Relaxed structures from a DFT study of the D023 Al3Zr(114) / 7.7 O atoms per nm² / D023 Al3Zr(114) junction

They can include metastable forms and reference structures, such as a clean host or a free molecule. Learned potentials proposed many of the starting structures, and made any amorphous part.

The stack (Al120O9Zr40), relaxed in r2SCAN under constraints:
169
Lattice="10.6865 0 0 2.9968 10.9143 0 0 0 35" pbc="T T F"
Zr 3.944 4.786 6.5
Zr 5.442 10.243 6.5
Al 5.217 0.035 6.559
Zr 7.989 0.741 6.619
Al 10.935 1.399 6.559
Al 3.1 2.083 6.564
Al 5.966 2.763 6.559
Al 8.832 3.443 6.555
Al 11.684 4.128 6.559
Al 6.716 5.492 6.559
Zr 9.487 6.198 6.619
Al 12.433 6.856 6.559
Al 4.599 7.54 6.564
Al 7.465 8.22 6.559
Al 10.331 8.901 6.555
Al 13.183 9.585 6.559
Al 9.581 0.303 8.919
Al 1.747 0.987 8.924
Zr 4.693 1.646 8.865
Al 7.465 2.352 8.924
Al 2.496 3.716 8.924
Al 5.348 4.4 8.929
Al 8.214 5.08 8.924
Al 11.08 5.761 8.919
Al 3.245 6.445 8.924
Zr 6.191 7.103 8.865
Al 8.963 7.809 8.924
Al 3.994 9.173 8.924
Al 6.846 9.857 8.929
Al 9.712 10.538 8.924
Zr 10.237 3.058 8.983
Zr 11.735 8.515 8.983
Zr 6.957 3.954 11.223
Zr 8.444 9.423 11.241
Al 3.26 0.576 11.297
Al 6.092 1.262 11.309
Al 8.984 1.932 11.294
Al 1.162 2.61 11.282
Al 4.007 3.297 11.293
Al 9.728 4.644 11.266
Al 4.746 6.03 11.278
Al 7.571 6.723 11.262
Al 10.48 7.408 11.257
Al 2.655 8.079 11.272
Al 5.49 8.757 11.278
Al 11.231 10.123 11.293
Zr 1.797 5.369 11.389
Zr 3.317 10.83 11.37
Zr 9.175 6.298 13.489
Zr 7.712 0.812 13.623
Al 6.246 5.616 13.61
Al 11.942 7.048 13.611
Al 6.972 8.35 13.628
Al 12.753 9.742 13.646
Al 4.762 0.149 13.686
Al 10.487 1.496 13.652
Al 5.54 2.871 13.674
Al 8.354 3.562 13.666
Al 11.164 4.22 13.654
Al 3.467 4.909 13.67
Al 9.837 9.048 13.664
Al 4.923 10.379 13.705
Zr 2.559 2.247 13.801
Zr 4.036 7.677 13.775
Al 7.751 5.185 15.893
Al 10.363 5.96 15.892
Al 8.473 7.984 15.932
Zr 11.45 8.739 15.915
Al 4.302 1.683 16.042
Zr 9.92 2.964 15.982
Al 2.017 3.863 15.979
Al 2.876 6.65 16.015
Al 9.173 0.395 16.078
Al 1.334 0.998 16.07
Al 7.039 2.433 16.079
Zr 5.002 4.487 16.105
Al 5.725 7.204 16.09
Al 3.544 9.327 16.074
Al 9.284 10.667 16.111
Zr 6.341 9.936 16.212
O 12.052 5.681 16.4
O 9.314 4.884 16.943
O 10.016 7.43 16.952
O 3.202 4.248 17.313
O 11.587 3.505 17.353
O 3.003 6.77 17.83
Al 2.822 0.717 18.549
Zr 3.057 10.831 18.496
Al 8.504 1.937 18.599
Zr 1.717 5.169 18.583
Zr 6.966 6.9 18.636
Al 5.083 8.913 18.64
Al 10.826 10.302 18.595
Zr 5.617 1.363 18.655
Al 6.385 4.076 18.677
Al 9.011 4.59 18.695
Al 9.967 7.768 18.73
Al 2.266 8.223 18.705
Al 7.87 9.594 18.654
Al 11.199 2.581 18.831
Al 3.795 3.345 18.767
Al 4.416 6.151 18.796
O 9.019 6.316 19.174
O 11.56 7.045 19.169
O 10.638 4.339 19.398
Al 4.359 0.262 21.006
Al 7.247 0.933 21.014
Zr 2.4 2.26 20.996
Al 8.689 6.434 21.038
Al 6.659 8.465 21.032
Al 4.506 10.519 21.022
Al 10.083 1.566 21.12
Al 5.156 2.942 21.084
Al 3.059 5.056 21.055
Al 5.932 5.736 21.074
Al 11.703 7.121 21.114
Zr 3.95 7.793 21.091
Zr 9.397 9.241 21.136
Al 12.367 9.812 21.064
Zr 7.84 3.617 21.174
Al 10.929 4.269 21.231
Zr 4.649 4.603 23.338
Zr 6.14 10.054 23.337
Al 0.943 1.21 23.448
Zr 10.189 6.007 23.443
Al 8.156 8.043 23.435
Al 11.016 8.717 23.434
Al 8.887 10.782 23.431
Zr 8.662 0.549 23.497
Al 3.779 1.893 23.47
Al 6.641 2.562 23.453
Al 9.498 3.251 23.454
Al 1.72 3.927 23.49
Al 7.408 5.301 23.45
Al 2.465 6.673 23.471
Al 5.311 7.359 23.481
Al 3.187 9.408 23.454
Zr 5.399 1.453 25.746
Zr 6.897 6.91 25.746
Al 10.287 0.111 25.801
Al 2.452 0.795 25.806
Al 8.17 2.159 25.806
Al 3.202 3.524 25.806
Al 6.054 4.208 25.81
Al 8.92 4.888 25.806
Al 11.785 5.568 25.801
Al 3.951 6.252 25.806
Al 9.669 7.617 25.806
Al 4.7 8.981 25.806
Al 7.552 9.665 25.81
Al 10.418 10.345 25.806
Zr 10.942 2.865 25.865
Zr 12.441 8.323 25.865
Zr 7.646 3.77 28.111
Zr 9.145 9.228 28.111
Al 3.951 0.384 28.17
Al 6.803 1.068 28.175
Al 9.669 1.748 28.17
Al 1.848 2.428 28.166
Al 4.7 3.112 28.17
Al 10.418 4.476 28.17
Zr 2.503 5.183 28.23
Al 5.449 5.841 28.17
Al 8.301 6.525 28.175
Al 11.167 7.205 28.17
Al 3.347 7.885 28.166
Al 6.199 8.569 28.17
Al 11.916 9.934 28.17
Zr 4.002 10.64 28.23

The stack (Al120O9Zr40), relaxed in r2SCAN under constraints:
169
Lattice="10.6865 0 0 2.9968 10.9143 0 0 0 35" pbc="T T F"
Zr 3.944 4.786 6.5
Zr 5.442 10.243 6.5
Al 5.217 0.035 6.559
Zr 7.989 0.741 6.619
Al 10.935 1.399 6.559
Al 3.1 2.083 6.564
Al 5.966 2.763 6.559
Al 8.832 3.443 6.555
Al 11.684 4.128 6.559
Al 6.716 5.492 6.559
Zr 9.487 6.198 6.619
Al 12.433 6.856 6.559
Al 4.599 7.54 6.564
Al 7.465 8.22 6.559
Al 10.331 8.901 6.555
Al 13.183 9.585 6.559
Al 9.581 0.303 8.919
Al 1.747 0.987 8.924
Zr 4.693 1.646 8.865
Al 7.465 2.352 8.924
Al 2.496 3.716 8.924
Al 5.348 4.4 8.929
Al 8.214 5.08 8.924
Al 11.08 5.761 8.919
Al 3.245 6.445 8.924
Zr 6.191 7.103 8.865
Al 8.963 7.809 8.924
Al 3.994 9.173 8.924
Al 6.846 9.857 8.929
Al 9.712 10.538 8.924
Zr 10.237 3.058 8.983
Zr 11.735 8.515 8.983
Zr 6.932 3.987 11.202
Al 2.708 8.067 11.227
Zr 8.436 9.396 11.224
Al 11.222 10.109 11.224
Al 3.271 0.572 11.289
Al 6.097 1.263 11.333
Al 8.975 1.932 11.322
Al 1.213 2.639 11.258
Al 4.012 3.318 11.267
Al 9.738 4.637 11.344
Al 4.752 6.052 11.273
Al 7.606 6.71 11.321
Al 10.478 7.376 11.296
Al 5.52 8.766 11.291
Zr 1.829 5.389 11.356
Zr 3.322 10.844 11.357
Al 12.767 9.593 13.448
Al 10.633 1.598 13.572
Al 5.441 2.955 13.642
Al 8.206 3.439 13.576
Al 11.342 4.284 13.604
Al 6.143 5.698 13.631
Al 9.83 8.914 13.565
Al 4.738 0.115 13.665
Zr 7.744 0.586 13.657
Al 3.413 5.002 13.706
Zr 9.209 6.219 13.695
Al 11.986 6.96 13.701
Al 6.993 8.339 13.693
Al 4.943 10.423 13.697
Zr 2.64 2.285 13.793
Zr 4.057 7.729 13.762
O 6.965 2.415 14.568
O 9.429 1.665 14.882
O 8.476 4.458 15.017
O 7.658 0.033 15.842
Zr 11.486 8.863 15.813
Zr 10.111 3.551 16.041
Al 1.542 1.269 16.139
Al 2.139 4.062 16.092
Al 5.704 7.377 16.133
Al 8.546 8.026 16.087
Al 3.717 9.308 16.1
Al 4.104 1.963 16.245
Al 10.725 6.213 16.228
Al 2.795 6.755 16.208
Zr 6.331 10.093 16.243
Al 6.664 2.763 16.346
Zr 4.784 4.764 16.262
Al 7.613 5.466 16.255
Al 8.975 10.827 16.407
Al 9.086 0.909 16.511
O 13.029 10.305 16.571
O 8.35 2.569 16.929
O 10.762 1.732 17.143
O 11.217 8.983 18.019
O 8.802 0.645 18.337
Al 3.502 3.513 18.589
Al 9.352 5 18.634
Zr 1.562 5.483 18.559
Al 4.293 6.27 18.626
Al 12.848 8.238 18.628
Al 5.077 8.918 18.586
Zr 0.177 0.035 18.675
Al 2.836 0.754 18.659
Al 11.294 2.878 18.688
Al 6.25 4.278 18.715
Zr 7.109 6.964 18.668
Al 10.062 7.626 18.667
Al 7.867 9.65 18.693
Zr 5.443 1.521 18.766
Al 8.253 2.332 18.775
Al 10.56 10.409 18.936
Zr 2.28 2.4 20.949
Al 2.928 5.164 21.042
Al 5.822 5.85 21.029
Al 8.688 6.526 21.025
Al 11.538 7.197 21.036
Zr 3.8 7.849 20.963
Al 6.567 8.548 21.033
Al 4.288 0.379 21.074
Al 7.06 1.11 21.144
Al 10.08 1.761 21.095
Al 5.024 3.141 21.06
Zr 7.848 3.823 21.078
Al 10.804 4.502 21.061
Al 12.327 9.901 21.138
Al 4.472 10.592 21.097
Zr 9.33 9.274 21.164
Zr 4.545 4.73 23.337
Zr 6.061 10.167 23.35
Al 0.859 1.342 23.439
Al 3.683 2.029 23.448
Al 6.564 2.716 23.423
Al 9.454 3.38 23.407
Al 1.601 4.062 23.43
Al 7.319 5.434 23.407
Al 2.352 6.792 23.426
Al 5.194 7.476 23.441
Al 8.064 8.145 23.425
Al 10.971 8.827 23.425
Al 3.107 9.512 23.447
Al 8.81 10.89 23.448
Zr 8.59 0.683 23.495
Zr 10.09 6.135 23.474
Zr 5.312 1.578 25.728
Zr 6.811 7.035 25.728
Al 10.201 0.236 25.782
Al 2.366 0.92 25.787
Al 8.084 2.284 25.787
Zr 10.856 2.99 25.847
Al 3.116 3.648 25.787
Al 5.968 4.332 25.792
Al 8.833 5.013 25.787
Al 11.699 5.693 25.782
Al 3.865 6.377 25.787
Al 9.583 7.741 25.787
Zr 12.354 8.447 25.847
Al 4.614 9.106 25.787
Al 7.466 9.79 25.792
Al 10.332 10.47 25.787
Al 1.762 2.553 28.147
Zr 7.56 3.895 28.093
Al 3.26 8.01 28.147
Zr 9.058 9.352 28.093
Al 3.865 0.508 28.152
Al 6.717 1.192 28.157
Al 9.583 1.873 28.152
Al 4.614 3.237 28.152
Al 10.332 4.601 28.152
Zr 2.417 5.307 28.211
Al 5.363 5.966 28.152
Al 8.215 6.65 28.157
Al 11.081 7.33 28.152
Al 6.112 8.694 28.152
Al 11.83 10.058 28.152
Zr 3.916 10.764 28.211

One of the parted halves (Al60O6Zr20), relaxed in r2SCAN with the first 32 atoms held:
86
Lattice="10.6865 0 0 2.9968 10.9143 0 0 0 35" pbc="T T F"
Zr 3.944 4.786 6.5
Zr 5.442 10.243 6.5
Al 5.217 0.035 6.559
Zr 7.989 0.741 6.619
Al 10.935 1.399 6.559
Al 3.1 2.083 6.564
Al 5.966 2.763 6.559
Al 8.832 3.443 6.555
Al 11.684 4.128 6.559
Al 6.716 5.492 6.559
Zr 9.487 6.198 6.619
Al 12.433 6.856 6.559
Al 4.599 7.54 6.564
Al 7.465 8.22 6.559
Al 10.331 8.901 6.555
Al 13.183 9.585 6.559
Al 9.581 0.303 8.919
Al 1.747 0.987 8.924
Zr 4.693 1.646 8.865
Al 7.465 2.352 8.924
Al 2.496 3.716 8.924
Al 5.348 4.4 8.929
Al 8.214 5.08 8.924
Al 11.08 5.761 8.919
Al 3.245 6.445 8.924
Zr 6.191 7.103 8.865
Al 8.963 7.809 8.924
Al 3.994 9.173 8.924
Al 6.846 9.857 8.929
Al 9.712 10.538 8.924
Zr 10.237 3.058 8.983
Zr 11.735 8.515 8.983
Zr 6.973 3.953 11.203
Zr 8.461 9.407 11.205
Al 3.243 0.577 11.274
Al 6.065 1.271 11.296
Al 8.994 1.943 11.302
Al 1.155 2.625 11.286
Al 3.998 3.31 11.288
Al 9.736 4.663 11.309
Al 4.753 6.037 11.294
Al 7.587 6.712 11.3
Al 10.48 7.382 11.303
Al 2.651 8.077 11.303
Al 5.488 8.765 11.283
Al 11.232 10.107 11.288
Zr 1.809 5.378 11.381
Zr 3.294 10.841 11.378
Zr 7.691 0.801 13.524
Al 4.709 0.176 13.587
Al 5.482 2.906 13.6
Al 6.227 5.607 13.609
Zr 9.197 6.273 13.596
Al 6.983 8.373 13.578
Zr 2.569 2.255 13.739
Al 8.344 3.567 13.732
Al 11.227 4.243 13.685
Al 3.342 4.965 13.734
Al 11.984 6.969 13.712
Al 9.851 9.01 13.654
Al 12.724 9.705 13.692
Al 4.844 10.436 13.681
Al 10.486 1.495 13.774
Zr 4.066 7.707 13.799
Al 9.243 10.639 15.785
Al 7.023 2.421 15.987
Zr 4.918 4.467 15.985
Al 7.72 5.119 15.995
Al 8.517 7.941 16.033
Zr 11.423 8.507 16.034
Zr 6.358 9.929 15.993
Zr 10.014 3.186 16.145
Al 3.526 9.45 16.078
Al 9.161 0.366 16.177
Al 1.368 1.042 16.158
Al 4.278 1.71 16.152
Al 5.744 7.055 16.202
Al 2.315 3.733 16.364
Al 3.053 6.47 16.378
O 8.547 1.912 16.935
O 6.948 8.162 16.956
O 11.5 4.303 17.15
O 9.129 4.911 17.103
O 9.844 7.496 17.122
Al 10.642 5.893 17.184
O 12.191 6.842 17.163

One of the parted halves (Al60O7Zr20), relaxed in r2SCAN with the first 32 atoms held:
87
Lattice="10.6865 0 0 2.9968 10.9143 0 0 0 35" pbc="T T F"
Zr 3.944 4.786 6.5
Zr 5.442 10.243 6.5
Al 5.217 0.035 6.559
Zr 7.989 0.741 6.619
Al 10.935 1.399 6.559
Al 3.1 2.083 6.564
Al 5.966 2.763 6.559
Al 8.832 3.443 6.555
Al 11.684 4.128 6.559
Al 6.716 5.492 6.559
Zr 9.487 6.198 6.619
Al 12.433 6.856 6.559
Al 4.599 7.54 6.564
Al 7.465 8.22 6.559
Al 10.331 8.901 6.555
Al 13.183 9.585 6.559
Al 9.581 0.303 8.919
Al 1.747 0.987 8.924
Zr 4.693 1.646 8.865
Al 7.465 2.352 8.924
Al 2.496 3.716 8.924
Al 5.348 4.4 8.929
Al 8.214 5.08 8.924
Al 11.08 5.761 8.919
Al 3.245 6.445 8.924
Zr 6.191 7.103 8.865
Al 8.963 7.809 8.924
Al 3.994 9.173 8.924
Al 6.846 9.857 8.929
Al 9.712 10.538 8.924
Zr 10.237 3.058 8.983
Zr 11.735 8.515 8.983
Zr 6.972 3.955 11.199
Zr 8.465 9.409 11.218
Al 3.241 0.577 11.278
Al 6.068 1.27 11.289
Al 8.992 1.943 11.29
Al 1.156 2.619 11.291
Al 3.997 3.303 11.285
Al 9.74 4.666 11.307
Al 4.751 6.038 11.297
Al 7.59 6.715 11.303
Al 10.486 7.386 11.306
Al 2.648 8.076 11.298
Al 5.486 8.763 11.281
Al 11.233 10.102 11.292
Zr 1.812 5.373 11.377
Zr 3.282 10.84 11.389
Zr 7.688 0.822 13.503
Al 4.71 0.173 13.582
Al 5.484 2.908 13.593
Al 6.224 5.608 13.606
Zr 9.205 6.274 13.594
Al 6.972 8.371 13.572
Al 8.344 3.577 13.719
Al 11.241 4.249 13.684
Al 3.339 4.955 13.735
Al 11.984 6.978 13.69
Al 9.825 9.035 13.721
Al 12.713 9.717 13.747
Al 4.824 10.424 13.694
Al 10.478 1.506 13.769
Zr 2.563 2.239 13.755
Zr 4.064 7.694 13.775
Al 9.299 10.664 15.891
Al 7.034 2.447 15.956
Zr 4.918 4.46 15.985
Al 7.712 5.128 15.982
Al 8.49 7.873 16.024
Zr 6.376 9.923 15.983
Zr 10.026 3.206 16.133
Zr 11.442 8.499 16.128
Al 3.543 9.419 16.094
Al 9.144 0.415 16.241
Al 1.359 1.022 16.187
Al 4.273 1.705 16.198
Al 5.701 7.063 16.22
Al 2.315 3.728 16.375
Al 3.055 6.453 16.361
O 8.55 1.99 16.934
O 10.799 10.299 16.928
O 6.935 8.143 16.952
O 9.114 4.903 17.099
O 12.179 6.813 17.144
O 9.821 7.492 17.143
O 11.496 4.3 17.164
Al 10.616 5.882 17.186

One of the parted halves (Al60O2Zr20), relaxed in r2SCAN with the first 32 atoms held:
82
Lattice="10.6865 0 0 2.9968 10.9143 0 0 0 35" pbc="T T F"
Al 10.311 0.053 25.846
Zr 5.422 1.396 25.791
Al 11.809 5.51 25.846
Zr 6.921 6.853 25.791
Al 2.476 0.737 25.85
Al 8.194 2.102 25.85
Zr 10.966 2.808 25.91
Al 3.225 3.466 25.85
Al 6.077 4.15 25.855
Al 8.943 4.83 25.85
Al 3.975 6.194 25.85
Al 9.693 7.559 25.85
Zr 12.464 8.265 25.91
Al 4.724 8.923 25.85
Al 7.576 9.607 25.855
Al 10.442 10.287 25.85
Al 3.975 0.326 28.215
Al 6.827 1.01 28.22
Al 9.693 1.69 28.215
Al 1.872 2.37 28.21
Al 4.724 3.054 28.215
Zr 7.67 3.713 28.156
Al 10.442 4.419 28.215
Al 5.473 5.783 28.215
Al 8.325 6.467 28.22
Al 11.191 7.147 28.215
Al 3.37 7.828 28.21
Al 6.222 8.512 28.215
Zr 9.168 9.17 28.156
Al 11.94 9.876 28.215
Zr 2.527 5.125 28.274
Zr 4.026 10.582 28.274
O 10.767 4.203 17.928
O 11.582 7.171 17.931
Al 2.893 0.619 18.45
Al 5.14 8.814 18.467
Al 11.325 2.604 18.606
Al 3.722 3.357 18.586
Al 6.459 4.037 18.564
Al 4.452 6.038 18.595
Al 12.881 8.258 18.609
Al 7.944 9.512 18.551
Al 9.222 4.765 18.745
Al 9.965 7.481 18.745
Zr 3.096 10.839 18.724
Zr 1.623 5.376 18.787
Zr 5.693 1.313 18.876
Al 8.576 1.917 18.896
Zr 7.213 6.779 18.876
Al 10.868 10.252 18.901
Al 4.393 0.198 21.045
Zr 2.379 2.247 21.001
Zr 3.87 7.679 21.011
Al 6.65 8.41 21.042
Al 4.591 10.427 21.036
Al 10.154 1.557 21.139
Al 5.159 2.948 21.065
Al 3.108 4.97 21.128
Al 5.905 5.654 21.066
Al 8.846 6.324 21.118
Al 12.404 9.757 21.14
Al 7.28 0.889 21.156
Zr 7.965 3.642 21.193
Al 10.911 4.304 21.203
Al 11.657 7.014 21.204
Zr 9.449 9.087 21.188
Zr 4.681 4.534 23.398
Zr 6.161 9.998 23.361
Al 0.967 1.157 23.477
Al 3.798 1.839 23.488
Al 6.683 2.521 23.485
Al 9.577 3.188 23.477
Al 1.729 3.874 23.494
Al 7.43 5.251 23.479
Al 2.479 6.608 23.496
Al 5.3 7.302 23.491
Al 8.168 7.975 23.473
Al 11.068 8.651 23.476
Al 3.211 9.337 23.475
Al 8.919 10.7 23.48
Zr 8.695 0.498 23.578
Zr 10.193 5.955 23.576

One of the parted halves (Al60O2Zr20), relaxed in r2SCAN with the first 32 atoms held:
82
Lattice="10.6865 0 0 2.9968 10.9143 0 0 0 35" pbc="T T F"
Zr 3.944 4.786 6.5
Zr 5.442 10.243 6.5
Al 5.217 0.035 6.559
Zr 7.989 0.741 6.619
Al 10.935 1.399 6.559
Al 3.1 2.083 6.564
Al 5.966 2.763 6.559
Al 8.832 3.443 6.555
Al 11.684 4.128 6.559
Al 6.716 5.492 6.559
Zr 9.487 6.198 6.619
Al 12.433 6.856 6.559
Al 4.599 7.54 6.564
Al 7.465 8.22 6.559
Al 10.331 8.901 6.555
Al 13.183 9.585 6.559
Al 9.581 0.303 8.919
Al 1.747 0.987 8.924
Zr 4.693 1.646 8.865
Al 7.465 2.352 8.924
Al 2.496 3.716 8.924
Al 5.348 4.4 8.929
Al 8.214 5.08 8.924
Al 11.08 5.761 8.919
Al 3.245 6.445 8.924
Zr 6.191 7.103 8.865
Al 8.963 7.809 8.924
Al 3.994 9.173 8.924
Al 6.846 9.857 8.929
Al 9.712 10.538 8.924
Zr 10.237 3.058 8.983
Zr 11.735 8.515 8.983
Zr 6.953 3.955 11.189
Zr 8.466 9.413 11.206
Al 3.248 0.576 11.283
Al 6.069 1.267 11.305
Al 8.982 1.939 11.29
Al 1.165 2.619 11.288
Al 3.998 3.307 11.295
Al 9.726 4.668 11.299
Al 4.756 6.041 11.284
Al 7.591 6.717 11.308
Al 10.482 7.388 11.309
Al 2.673 8.073 11.278
Al 5.499 8.76 11.287
Al 11.229 10.115 11.281
Zr 1.805 5.381 11.397
Zr 3.296 10.835 11.373
Al 4.73 0.163 13.635
Zr 7.701 0.803 13.555
Al 5.489 2.902 13.633
Al 8.346 3.549 13.605
Al 6.229 5.612 13.613
Zr 9.209 6.254 13.637
Al 7.009 8.356 13.594
Al 9.843 9.026 13.641
Al 10.493 1.49 13.703
Al 11.23 4.23 13.656
Al 3.368 4.972 13.72
Al 12.015 6.957 13.747
Al 12.754 9.713 13.681
Al 4.876 10.424 13.663
Zr 2.566 2.258 13.781
Zr 4.107 7.711 13.751
Al 7.682 5.079 15.839
Al 7.051 2.467 15.902
Zr 9.985 3.172 15.918
Zr 11.468 8.646 15.899
Al 9.31 10.645 15.903
Zr 4.837 4.513 16.027
Al 8.661 7.947 16.048
Zr 6.333 9.925 16.002
Al 5.766 7.079 16.147
Al 3.52 9.388 16.145
Al 9.186 0.462 16.176
Al 1.329 1.07 16.21
Al 4.284 1.715 16.176
Al 10.735 6.037 16.263
Al 2.91 6.643 16.32
Al 2.158 3.847 16.388
O 7.044 8.143 16.893
O 11.227 4.479 17.018

One of the parted halves (Al60O7Zr20), relaxed in r2SCAN with the first 32 atoms held:
87
Lattice="10.6865 0 0 2.9968 10.9143 0 0 0 35" pbc="T T F"
Al 10.311 0.053 25.846
Zr 5.422 1.396 25.791
Al 11.809 5.51 25.846
Zr 6.921 6.853 25.791
Al 2.476 0.737 25.85
Al 8.194 2.102 25.85
Zr 10.966 2.808 25.91
Al 3.225 3.466 25.85
Al 6.077 4.15 25.855
Al 8.943 4.83 25.85
Al 3.975 6.194 25.85
Al 9.693 7.559 25.85
Zr 12.464 8.265 25.91
Al 4.724 8.923 25.85
Al 7.576 9.607 25.855
Al 10.442 10.287 25.85
Al 3.975 0.326 28.215
Al 6.827 1.01 28.22
Al 9.693 1.69 28.215
Al 1.872 2.37 28.21
Al 4.724 3.054 28.215
Zr 7.67 3.713 28.156
Al 10.442 4.419 28.215
Al 5.473 5.783 28.215
Al 8.325 6.467 28.22
Al 11.191 7.147 28.215
Al 3.37 7.828 28.21
Al 6.222 8.512 28.215
Zr 9.168 9.17 28.156
Al 11.94 9.876 28.215
Zr 2.527 5.125 28.274
Zr 4.026 10.582 28.274
O 8.097 3.612 17.526
O 5.257 3.03 17.742
O 10.274 1.707 17.807
O 7.564 0.747 17.929
O 10.873 4.313 17.895
O 9.039 6.445 17.854
O 11.708 7.246 17.893
Al 9.231 4.76 18.347
Al 8.614 2.106 18.392
Al 6.519 4.142 18.367
Al 0.888 2.774 18.502
Al 3.661 3.429 18.529
Al 2.416 8.245 18.5
Al 5.147 8.82 18.495
Al 4.488 6.153 18.563
Al 2.924 0.52 18.705
Al 10.134 7.589 18.7
Zr 1.768 5.458 18.766
Al 7.758 9.551 18.797
Zr 3.192 10.878 18.762
Zr 5.69 1.273 18.869
Zr 7.193 6.859 18.906
Al 11 10.221 18.955
Zr 2.382 2.236 20.948
Zr 3.896 7.678 21.045
Al 10.109 1.564 21.117
Al 5.155 2.925 21.118
Zr 7.941 3.631 21.089
Al 10.901 4.316 21.132
Al 3.126 4.968 21.142
Al 5.888 5.648 21.081
Al 8.812 6.305 21.127
Al 6.636 8.419 21.14
Zr 9.466 9.066 21.095
Al 4.601 10.418 21.134
Al 4.392 0.192 21.153
Al 7.267 0.883 21.202
Al 11.679 6.996 21.175
Al 12.465 9.758 21.173
Al 9.564 3.197 23.446
Zr 4.679 4.535 23.41
Zr 6.152 9.995 23.429
Al 0.964 1.163 23.479
Al 3.802 1.839 23.484
Al 6.684 2.52 23.471
Al 1.712 3.875 23.473
Al 7.436 5.237 23.46
Al 2.475 6.617 23.504
Al 5.309 7.295 23.507
Al 8.179 7.975 23.47
Al 11.067 8.647 23.463
Al 3.215 9.331 23.508
Al 8.927 10.7 23.472
Zr 8.703 0.499 23.574
Zr 10.196 5.956 23.562

One of the parted halves (Al60O5Zr20), relaxed in r2SCAN with the first 32 atoms held:
85
Lattice="10.6865 0 0 2.9968 10.9143 0 0 0 35" pbc="T T F"
Zr 3.944 4.786 6.5
Zr 5.442 10.243 6.5
Al 5.217 0.035 6.559
Zr 7.989 0.741 6.619
Al 10.935 1.399 6.559
Al 3.1 2.083 6.564
Al 5.966 2.763 6.559
Al 8.832 3.443 6.555
Al 11.684 4.128 6.559
Al 6.716 5.492 6.559
Zr 9.487 6.198 6.619
Al 12.433 6.856 6.559
Al 4.599 7.54 6.564
Al 7.465 8.22 6.559
Al 10.331 8.901 6.555
Al 13.183 9.585 6.559
Al 9.581 0.303 8.919
Al 1.747 0.987 8.924
Zr 4.693 1.646 8.865
Al 7.465 2.352 8.924
Al 2.496 3.716 8.924
Al 5.348 4.4 8.929
Al 8.214 5.08 8.924
Al 11.08 5.761 8.919
Al 3.245 6.445 8.924
Zr 6.191 7.103 8.865
Al 8.963 7.809 8.924
Al 3.994 9.173 8.924
Al 6.846 9.857 8.929
Al 9.712 10.538 8.924
Zr 10.237 3.058 8.983
Zr 11.735 8.515 8.983
Zr 6.975 3.952 11.206
Zr 8.461 9.409 11.201
Al 3.245 0.573 11.277
Al 6.066 1.269 11.302
Al 8.994 1.943 11.307
Al 1.156 2.622 11.285
Al 3.997 3.307 11.289
Al 9.738 4.661 11.301
Al 4.755 6.03 11.286
Al 7.581 6.716 11.306
Al 10.481 7.384 11.297
Al 2.657 8.075 11.294
Al 5.498 8.765 11.285
Al 11.232 10.112 11.292
Zr 1.81 5.375 11.372
Zr 3.294 10.836 11.387
Zr 7.687 0.799 13.541
Al 4.704 0.169 13.595
Al 5.478 2.91 13.61
Al 6.225 5.616 13.607
Zr 9.218 6.263 13.566
Al 6.973 8.367 13.612
Zr 2.565 2.248 13.742
Al 8.336 3.573 13.735
Al 11.232 4.239 13.674
Al 3.349 4.954 13.714
Al 11.99 6.967 13.698
Al 9.84 9.01 13.665
Al 12.734 9.707 13.71
Al 4.841 10.423 13.704
Al 10.478 1.497 13.776
Zr 4.055 7.695 13.778
Al 9.196 10.643 15.824
Al 7.023 2.456 15.995
Zr 4.921 4.516 15.972
Al 7.711 5.208 16.004
Al 8.465 7.998 15.989
Zr 11.442 8.499 16.018
Zr 6.366 10.001 15.978
Al 1.347 1.038 16.149
Al 4.305 1.753 16.145
Zr 10.007 3.196 16.129
Al 9.178 0.364 16.185
Al 5.795 7.225 16.179
Al 3.597 9.403 16.158
Al 2.323 3.755 16.36
Al 3.051 6.505 16.367
O 8.543 1.921 16.925
O 11.492 4.311 17.13
O 9.122 4.929 17.089
O 9.825 7.504 17.054
Al 10.633 5.905 17.166
O 12.181 6.847 17.171
